Relaxed structures: P21/m Ta2Se3(10-1) on R-3 ZnPdF6(01-12)

3 cells of Ta2Se3(10-1) on 4 of ZnPdF6(01-12), with [101] along [2-1-10]; the film is strained by +4.4% and −1.8% in the plane and −0.6% along its normal. The learned potential PET-MAD placed the film on the substrate, for up to three pairs of terminations. DFT then relaxed up to 6 Å on each side of the interface, with the rest of the substrate held and the rest of the film rigid, and the same atoms of each slab alone.

The interface (144 F, 24 Pd, 36 Se, 24 Ta and 24 Zn atoms), relaxed in r2SCAN+rVV10:
252
Lattice="9.7287 0 0 0 10.6932 0 0 0 46.08" pbc="T T F"
F 0.698 2.516 6.703
F 5.563 2.516 6.703
F 0.698 7.863 6.703
F 5.563 7.863 6.703
F 3.981 0.674 7.846
F 8.846 0.674 7.846
F 3.981 6.021 7.846
F 8.846 6.021 7.846
F 3.308 3.334 7.858
F 8.172 3.334 7.858
F 3.308 8.681 7.858
F 8.172 8.681 7.858
Pd 4.851 2.309 8.407
Pd 9.716 2.309 8.407
Pd 4.851 7.655 8.407
Pd 9.716 7.655 8.407
Zn 2.501 4.955 8.6
Zn 7.365 4.955 8.6
Zn 2.501 10.302 8.6
Zn 7.365 10.302 8.6
F 1.531 1.282 8.932
F 6.395 1.282 8.932
F 0.833 3.961 8.944
F 5.697 3.961 8.944
F 1.531 6.629 8.932
F 6.395 6.629 8.932
F 0.833 9.307 8.944
F 5.697 9.307 8.944
F 4.111 2.07 10.22
F 8.975 2.07 10.22
F 4.111 7.416 10.22
F 8.975 7.416 10.22
F 3.252 4.756 10.392
F 8.117 4.756 10.392
F 3.252 10.103 10.392
F 8.117 10.103 10.392
F 0.893 0.148 11.506
F 5.758 0.148 11.506
F 1.63 2.868 11.532
F 6.495 2.868 11.532
F 0.893 5.494 11.506
F 5.758 5.494 11.506
F 1.63 8.214 11.532
F 6.495 8.214 11.532
Zn 4.852 1.846 12.07
Zn 9.716 1.846 12.07
Pd 2.436 4.516 12.113
Pd 7.3 4.516 12.113
Zn 4.852 7.193 12.07
Zn 9.716 7.193 12.07
Pd 2.436 9.863 12.113
Pd 7.3 9.863 12.113
F 3.228 0.827 12.662
F 8.092 0.827 12.662
F 3.995 3.555 12.678
F 8.86 3.555 12.678
F 3.228 6.174 12.662
F 8.092 6.174 12.662
F 3.995 8.902 12.678
F 8.86 8.902 12.678
F 0.767 1.618 13.943
F 5.632 1.618 13.943
F 1.665 4.279 13.851
F 6.529 4.279 13.851
F 0.767 6.964 13.943
F 5.632 6.964 13.943
F 1.665 9.626 13.851
F 6.529 9.626 13.851
F 3.301 2.342 15.116
F 8.166 2.342 15.116
F 4.069 5.07 15.132
F 8.933 5.07 15.132
F 3.301 7.688 15.116
F 8.166 7.688 15.116
F 4.069 10.416 15.132
F 8.933 10.416 15.132
Pd 0 1.381 15.689
Pd 4.864 1.381 15.689
Zn 2.432 4.055 15.689
Zn 7.296 4.055 15.689
Pd 0 6.728 15.689
Pd 4.864 6.728 15.689
Zn 2.432 9.401 15.689
Zn 7.296 9.401 15.689
F 0.796 3.04 16.247
F 5.66 3.04 16.247
F 0.796 8.386 16.247
F 5.66 8.386 16.247
F 1.563 0.421 16.262
F 6.428 0.421 16.262
F 1.563 5.768 16.262
F 6.428 5.768 16.262
F 4.097 1.145 17.435
F 8.961 1.145 17.435
F 4.097 6.492 17.435
F 8.961 6.492 17.435
F 3.2 3.83 17.527
F 8.064 3.83 17.527
F 3.2 9.177 17.527
F 8.064 9.177 17.527
F 1.636 1.936 18.716
F 6.501 1.936 18.716
F 0.869 4.555 18.7
F 5.733 4.555 18.7
F 1.636 7.283 18.716
F 6.501 7.283 18.716
F 0.869 9.901 18.7
F 5.733 9.901 18.7
Zn 0 0.921 19.274
Zn 4.864 0.921 19.274
Pd 2.432 3.594 19.274
Pd 7.296 3.594 19.274
Zn 0 6.268 19.274
Zn 4.864 6.268 19.274
Pd 2.432 8.941 19.274
Pd 7.296 8.941 19.274
F 3.995 2.634 19.847
F 8.86 2.634 19.847
F 3.228 5.253 19.831
F 8.092 5.253 19.831
F 3.995 7.981 19.847
F 8.86 7.981 19.847
F 3.228 10.599 19.831
F 8.092 10.599 19.831
F 1.665 3.358 21.02
F 6.529 3.358 21.02
F 1.665 8.705 21.02
F 6.529 8.705 21.02
F 0.767 0.697 21.112
F 5.632 0.697 21.112
F 0.767 6.043 21.112
F 5.632 6.043 21.112
F 3.301 1.421 22.285
F 8.166 1.421 22.285
F 4.069 4.149 22.301
F 8.933 4.149 22.301
F 3.301 6.767 22.285
F 8.166 6.767 22.285
F 4.069 9.495 22.301
F 8.933 9.495 22.301
Pd 4.864 0.456 22.849
Pd 9.72 0.463 22.843
Zn 2.434 3.133 22.845
Pd 9.717 5.81 22.838
Zn 2.43 8.481 22.84
Zn 7.321 3.126 22.93
Pd 4.865 5.804 22.853
Zn 7.348 8.468 23
F 0.801 2.112 23.402
F 5.674 2.093 23.437
F 1.534 4.829 23.433
F 5.669 7.442 23.441
F 0.794 7.462 23.4
F 1.533 10.175 23.444
F 6.4 4.833 23.463
F 6.387 10.177 23.468
F 8.855 5.634 24.546
F 4.081 0.163 24.591
F 8.892 0.291 24.571
F 4.103 5.539 24.597
F 3.215 2.798 24.651
F 8.078 2.985 24.712
F 3.204 8.245 24.68
F 7.909 8.474 24.826
F 1.61 6.212 25.823
F 0.912 3.58 25.896
F 0.853 8.862 25.926
F 1.569 0.905 25.958
F 6.52 0.817 26.134
F 5.801 3.533 26.192
Zn 9.608 5.202 26.256
F 6.537 6.36 26.322
Zn 4.849 10.518 26.331
Zn 9.592 10.529 26.299
Pd 2.458 2.559 26.415
Zn 4.953 5.249 26.357
Pd 2.422 7.853 26.401
Pd 7.377 2.492 26.682
F 3.955 1.496 27.017
F 3.324 4.199 26.986
F 3.993 6.892 26.953
Pd 7.463 7.932 27.027
F 3.232 9.495 27.048
F 5.828 9.099 27.241
F 8.909 1.412 27.283
F 8.32 4.116 27.315
F 9.025 6.75 27.267
F 8.532 9.487 27.621
F 1.727 7.449 28.103
F 1.755 2.404 28.153
F 5.666 5.35 28.649
F 5.902 1.941 28.694
Se 3.893 0.081 30.034
Se 3.814 3.649 30.019
Se 0.792 5.539 30
Se 3.896 7.306 29.993
Se 0.796 9.037 29.963
Se 0.691 1.818 30.281
Se 7.593 7.243 30.307
Se 7.613 0.08 30.383
Se 7.713 3.721 30.362
Ta 5.814 1.982 30.641
Ta 5.774 5.397 30.598
Ta 5.774 9.011 30.809
Ta 2.739 5.478 31.589
Ta 2.667 8.98 31.642
Ta 2.764 1.922 31.652
Ta 0.195 3.828 31.792
Ta 0.102 7.391 31.819
Ta 0.088 10.524 31.899
Ta 6.847 3.657 32.804
Ta 6.823 7.295 32.821
Ta 6.828 0.02 32.863
Se 5.043 1.862 33.135
Se 5.037 5.457 33.101
Se 4.961 9.002 33.21
Se 2.118 0.11 33.379
Se 2.17 3.706 33.374
Se 2.108 7.205 33.375
Se 8.705 1.877 33.57
Se 8.714 5.456 33.555
Se 8.704 8.976 33.69
Se 6.698 0.09 35.891
Se 6.698 3.654 35.891
Se 6.698 7.219 35.891
Se 3.622 1.874 36.019
Se 3.622 5.438 36.019
Se 3.622 9.003 36.019
Se 0.769 0.093 36.171
Se 0.769 3.657 36.171
Se 0.769 7.222 36.171
Ta 8.638 1.876 36.526
Ta 8.638 5.441 36.526
Ta 8.638 9.005 36.526
Ta 5.535 1.872 37.671
Ta 5.535 5.437 37.671
Ta 5.535 9.001 37.671
Ta 3.082 0.092 37.756
Ta 3.082 3.657 37.756
Ta 3.082 7.221 37.756
Ta 9.69 0.084 38.531
Ta 9.69 3.649 38.531
Ta 9.69 7.213 38.531
Se 7.914 1.869 39.077
Se 7.914 5.433 39.077
Se 7.914 8.998 39.077
Se 1.772 1.872 39.34
Se 1.772 5.436 39.34
Se 1.772 9.001 39.34
Se 4.976 0.086 39.448
Se 4.976 3.65 39.448
Se 4.976 7.214 39.448

The strained slab of P21/m Ta2Se3(10-1) alone (36 Se and 24 Ta atoms), relaxed in r2SCAN+rVV10:
60
Lattice="9.7287 0 0 0 10.6932 0 0 0 23.04" pbc="T T F"
Se 4.265 3.785 6.728
Se 1.09 9.132 6.717
Se 4.18 0.248 6.864
Se 0.967 1.913 6.923
Se 0.968 5.657 6.922
Se 4.179 7.322 6.864
Se 7.762 0.179 7.202
Se 7.818 3.786 7.19
Se 7.762 7.392 7.202
Ta 6.023 1.997 7.7
Ta 6.023 5.574 7.7
Ta 5.941 9.132 7.714
Ta 2.967 2.269 8.408
Ta 2.967 5.301 8.408
Ta 0.428 3.785 8.55
Ta 2.87 9.132 8.509
Ta 0.283 7.669 8.656
Ta 0.283 10.595 8.656
Ta 6.964 0.208 9.714
Ta 7.018 3.784 9.706
Ta 6.964 7.36 9.714
Se 2.304 0.307 10.114
Se 5.176 2.032 10.074
Se 5.176 5.536 10.074
Se 2.304 7.262 10.113
Se 5.125 9.131 10.102
Se 2.249 3.784 10.285
Se 8.906 1.984 10.381
Se 8.906 5.585 10.381
Se 8.867 9.131 10.502
Se 6.849 0.218 12.74
Se 6.849 3.782 12.74
Se 6.849 7.347 12.74
Se 3.773 2.002 12.868
Se 3.773 5.566 12.868
Se 3.773 9.131 12.868
Se 0.92 0.221 13.02
Se 0.92 3.785 13.02
Se 0.92 7.35 13.02
Ta 8.789 2.004 13.375
Ta 8.789 5.569 13.375
Ta 8.789 9.133 13.375
Ta 5.686 2 14.52
Ta 5.686 5.565 14.52
Ta 5.686 9.129 14.52
Ta 3.233 0.221 14.606
Ta 3.233 3.785 14.606
Ta 3.233 7.349 14.606
Ta 0.112 0.212 15.38
Ta 0.112 3.777 15.38
Ta 0.112 7.341 15.38
Se 8.065 1.997 15.926
Se 8.065 5.561 15.926
Se 8.065 9.126 15.926
Se 1.923 2 16.189
Se 1.923 5.564 16.189
Se 1.923 9.129 16.189
Se 5.127 0.214 16.297
Se 5.127 3.778 16.297
Se 5.127 7.342 16.297
